Relaxed structures from a DFT study of one Sc atom on free-standing graphene with a 21.8° tilt boundary of pentagons and heptagons

They can include metastable forms and reference structures, such as a clean host or a free molecule. Learned potentials proposed many of the starting structures, and made any amorphous part.

A slab (C96Sc, net moment 1 μB), relaxed in r2SCAN+rVV10:
97
Lattice="13.051 0 0 0 19.346 0 0 0 14" pbc="T T F"
C 10.26 18.23 5.946
C 9.408 0 6.086
C 11.627 18.622 6.078
C 10.262 1.1 6.245
C 8.011 0.004 6.326
C 11.621 0.705 6.275
C 9.784 16.982 6.346
C 12.62 17.623 6.34
C 1.506 0 6.409
C 2.887 -0.001 6.393
C 5.086 0.725 6.422
C 3.741 1.107 6.419
C 7.473 1.37 6.445
C 12.143 16.257 6.445
C 8.363 16.836 6.446
C 0.947 17.959 6.431
C 7.463 17.962 6.399
C 3.741 18.237 6.408
C 5.084 18.619 6.413
C 0.949 1.385 6.464
C 6.073 1.705 6.486
C 12.619 1.71 6.456
C 3.256 2.38 6.504
C 9.776 2.371 6.463
C 1.846 2.522 6.531
C 8.369 2.513 6.497
C 10.741 15.939 6.48
C 5.603 16.259 6.535
C 1.846 16.819 6.505
C 3.254 16.963 6.487
C 6.071 17.634 6.454
C 5.606 3.08 6.563
C 12.137 3.07 6.564
C 4.212 3.409 6.58
C 10.735 3.398 6.58
C 1.385 3.863 6.622
C 7.91 3.859 6.611
C 0.001 4.152 6.648
C 6.525 4.155 6.632
C 8.847 14.416 6.649
C 3.741 14.605 6.644
C 10.271 14.62 6.627
C 0.004 15.182 6.575
C 6.524 15.189 6.607
C 1.389 15.476 6.575
C 7.911 15.488 6.578
C 4.21 15.931 6.556
C 3.741 4.736 6.669
C 10.267 4.724 6.683
C 2.324 4.937 6.686
C 8.847 4.929 6.687
C 6.063 5.507 6.709
C 12.587 5.506 6.727
C 4.678 5.804 6.726
C 11.204 5.798 6.745
C 0.456 12.755 6.748
C 1.85 13.08 6.735
C 8.377 13.09 6.742
C 4.679 13.538 6.706
C 11.206 13.545 6.702
C 6.063 13.835 6.69
C 12.59 13.832 6.677
C 2.325 14.403 6.652
C 1.849 6.259 6.766
C 8.375 6.257 6.766
C 0.454 6.584 6.78
C 6.981 6.585 6.769
C 10.746 7.147 6.805
C 4.22 7.15 6.792
C 2.806 7.294 6.821
C 9.332 7.293 6.825
C 6.507 7.959 6.817
C 13.033 7.957 6.828
C 5.115 8.285 6.817
C 11.64 8.283 6.828
C 4.56 9.671 6.845
C 5.115 11.057 6.809
C 11.64 11.06 6.815
C 6.508 11.386 6.808
C 13.034 11.383 6.811
C 2.806 12.046 6.8
C 9.333 12.053 6.807
C 4.221 12.19 6.775
C 10.748 12.197 6.781
C 6.981 12.759 6.752
C 2.321 8.566 6.882
C 8.848 8.566 6.881
C 0.969 8.951 6.873
C 7.495 8.954 6.865
C 3.174 9.671 6.886
C 9.701 9.673 6.888
C 11.086 9.672 6.852
C 0.969 10.389 6.865
C 7.495 10.391 6.861
C 2.321 10.775 6.872
C 8.849 10.78 6.873
Sc 10.568 18.786 8.054

A slab (C96Sc, net moment 1.2 μB), relaxed in r2SCAN+rVV10:
97
Lattice="13.051 0 0 0 19.346 0 0 0 14" pbc="T T F"
C 1.392 15.475 6.025
C 12.121 16.266 6.008
C 1.854 16.824 6.016
C 12.594 17.641 5.992
C 1.506 0.019 6.084
C 2.889 0.008 6.088
C 8.022 0.002 6.116
C 9.411 0.001 6.118
C 5.091 0.723 6.111
C 11.617 0.723 6.108
C 3.741 1.109 6.105
C 10.265 1.105 6.126
C 0.95 1.392 6.095
C 7.472 1.384 6.123
C 6.078 1.712 6.12
C 12.605 1.715 6.103
C 3.254 2.383 6.111
C 9.779 2.377 6.129
C 1.843 2.525 6.106
C 8.366 2.518 6.129
C 5.605 3.085 6.124
C 12.132 3.084 6.113
C 4.211 3.414 6.12
C 10.736 3.411 6.123
C 1.383 3.871 6.114
C 7.907 3.866 6.13
C 6.523 4.16 6.129
C 13.049 4.162 6.115
C 3.739 4.74 6.125
C 10.264 4.736 6.127
C 2.319 4.941 6.122
C 8.843 4.936 6.131
C 6.059 5.514 6.134
C 12.585 5.514 6.124
C 4.676 5.808 6.133
C 11.201 5.806 6.128
C 1.846 6.265 6.133
C 8.371 6.263 6.138
C 0.451 6.591 6.132
C 6.977 6.59 6.139
C 4.216 7.156 6.142
C 10.742 7.154 6.136
C 2.803 7.298 6.145
C 9.328 7.296 6.142
C 6.503 7.962 6.145
C 13.028 7.962 6.14
C 5.11 8.288 6.145
C 11.635 8.287 6.138
C 9.694 9.671 6.15
C 11.081 9.672 6.141
C 7.49 10.389 6.148
C 8.842 10.775 6.146
C 5.111 11.055 6.14
C 11.635 11.053 6.13
C 6.504 11.381 6.136
C 13.029 11.38 6.131
C 2.806 12.045 6.136
C 9.329 12.045 6.127
C 4.22 12.188 6.129
C 10.742 12.187 6.119
C 0.451 12.749 6.113
C 6.979 12.753 6.123
C 1.849 13.078 6.113
C 8.372 13.081 6.117
C 4.68 13.535 6.11
C 11.2 13.533 6.096
C 6.062 13.83 6.11
C 12.582 13.822 6.095
C 2.329 14.399 6.084
C 8.843 14.406 6.098
C 3.746 14.605 6.087
C 10.261 14.606 6.082
C 6.526 15.184 6.099
C 13.048 15.178 6.051
C 7.907 15.479 6.094
C 4.218 15.932 6.075
C 10.725 15.933 6.057
C 5.609 16.262 6.09
C 8.361 16.827 6.089
C 3.267 16.97 6.061
C 9.771 16.971 6.071
C 6.079 17.636 6.097
C 0.949 17.973 6.052
C 7.469 17.964 6.102
C 3.745 18.244 6.08
C 10.257 18.243 6.092
C 5.091 18.628 6.097
C 11.612 18.633 6.083
C 2.317 8.569 6.16
C 8.842 8.568 6.152
C 0.965 8.954 6.154
C 7.49 8.954 6.151
C 3.169 9.671 6.162
C 4.556 9.672 6.151
C 0.966 10.389 6.152
C 2.317 10.775 6.157
Sc 0.457 16.66 8.008

A slab (C96Sc, net moment 1 μB), relaxed in r2SCAN+rVV10:
97
Lattice="13.051 0 0 0 19.346 0 0 0 14" pbc="T T F"
C 11.608 0.723 6.139
C 11.608 18.623 6.138
C 1.515 0 6.182
C 2.908 0 6.236
C 9.401 0 6.221
C 10.243 1.106 6.212
C 0.954 1.394 6.247
C 12.605 1.726 6.221
C 12.605 17.619 6.22
C 0.954 17.951 6.247
C 10.243 18.239 6.211
C 8.008 0 6.305
C 5.093 0.725 6.306
C 3.749 1.108 6.273
C 7.468 1.381 6.348
C 3.259 2.387 6.329
C 9.772 2.377 6.31
C 1.858 2.541 6.333
C 12.127 3.097 6.338
C 12.127 16.248 6.337
C 1.858 16.804 6.331
C 3.259 16.958 6.328
C 9.772 16.968 6.308
C 7.468 17.964 6.347
C 3.749 18.237 6.272
C 5.093 18.62 6.306
C 6.075 1.713 6.358
C 8.361 2.518 6.365
C 5.605 3.088 6.402
C 4.213 3.419 6.401
C 10.734 3.415 6.363
C 1.39 3.874 6.4
C 7.906 3.867 6.435
C 13.049 4.167 6.41
C 13.049 15.178 6.409
C 1.39 15.472 6.398
C 7.906 15.479 6.433
C 4.213 15.927 6.399
C 10.734 15.93 6.361
C 5.605 16.257 6.401
C 8.361 16.828 6.364
C 6.075 17.632 6.357
C 6.523 4.162 6.455
C 3.741 4.743 6.468
C 10.266 4.738 6.454
C 2.325 4.946 6.468
C 8.843 4.938 6.479
C 6.06 5.516 6.514
C 12.586 5.515 6.487
C 4.678 5.811 6.526
C 11.202 5.807 6.506
C 1.848 6.268 6.543
C 0.454 6.594 6.548
C 0.454 12.752 6.546
C 1.848 13.078 6.541
C 8.372 13.083 6.549
C 4.678 13.534 6.524
C 11.202 13.538 6.504
C 6.06 13.829 6.513
C 12.586 13.83 6.485
C 2.325 14.399 6.466
C 8.843 14.407 6.477
C 3.741 14.602 6.466
C 10.266 14.607 6.452
C 6.523 15.183 6.453
C 8.372 6.263 6.551
C 6.978 6.592 6.564
C 4.219 7.157 6.585
C 10.745 7.155 6.572
C 2.805 7.3 6.606
C 9.33 7.298 6.6
C 6.505 7.963 6.612
C 13.032 7.962 6.601
C 5.113 8.289 6.614
C 11.638 8.287 6.6
C 4.557 9.673 6.644
C 11.084 9.673 6.63
C 5.113 11.057 6.613
C 11.638 11.058 6.599
C 6.505 11.383 6.611
C 13.032 11.383 6.6
C 2.805 12.045 6.604
C 9.33 12.047 6.599
C 4.219 12.189 6.583
C 10.745 12.19 6.571
C 6.978 12.754 6.562
C 2.319 8.569 6.669
C 8.846 8.568 6.662
C 0.967 8.955 6.655
C 7.492 8.956 6.656
C 3.172 9.673 6.682
C 9.698 9.673 6.67
C 0.967 10.39 6.654
C 7.492 10.389 6.656
C 2.319 10.776 6.669
C 8.846 10.777 6.662
Sc 12.953 -0.001 7.862
